Relaxed structures from a DFT study of a 4-layer stack of BN in Ab Ca Ac Ca stacking; sites lettered from the bottom, anions in capitals

They can include metastable forms, forms that only their symmetry keeps from distorting, and reference structures, such as a clean host or a free molecule. Many lattices were held, and may come from another functional.

A free-standing sheet (4 B and 4 N atoms), relaxed in r2SCAN+rVV10:
8
Lattice="2.1632 -1.2489 0 2.1632 1.2489 0 0 0 24" pbc="T T F"
N 0 0 7.085
B 1.442 0 7.087
B 0 0 10.361
N 2.884 0 10.361
N 0 0 13.633
B 2.884 0 13.633
B 0 0 16.919
N 2.884 0 16.921

A free-standing sheet (4 B and 4 N atoms), relaxed in rev-vdW-DF2:
8
Lattice="2.1726 -1.2544 0 2.1726 1.2544 0 0 0 24" pbc="T T F"
N 0 0 7.091
B 1.448 0 7.091
B 0 0 10.36
N 2.897 0 10.36
N 0 0 13.632
B 2.897 0 13.632
B 0 0 16.916
N 2.897 0 16.918

A free-standing sheet (4 B and 4 N atoms), relaxed in optB86b-vdW:
8
Lattice="2.1739 -1.2551 0 2.1739 1.2551 0 0 0 24" pbc="T T F"
N 0 0 7.111
B 1.449 0 7.112
B 0 0 10.366
N 2.899 0 10.366
N 0 0 13.626
B 2.899 0 13.626
B 0 0 16.896
N 2.899 0 16.897

A free-standing sheet (4 B and 4 N atoms), relaxed in LDA:
8
Lattice="2.156 -1.2447 0 2.156 1.2447 0 0 0 24" pbc="T T F"
N 0 0 7.146
B 1.437 0 7.148
B 0 0 10.371
N 2.875 0 10.371
N 0 0 13.618
B 2.875 0 13.618
B 0 0 16.863
N 2.875 0 16.866
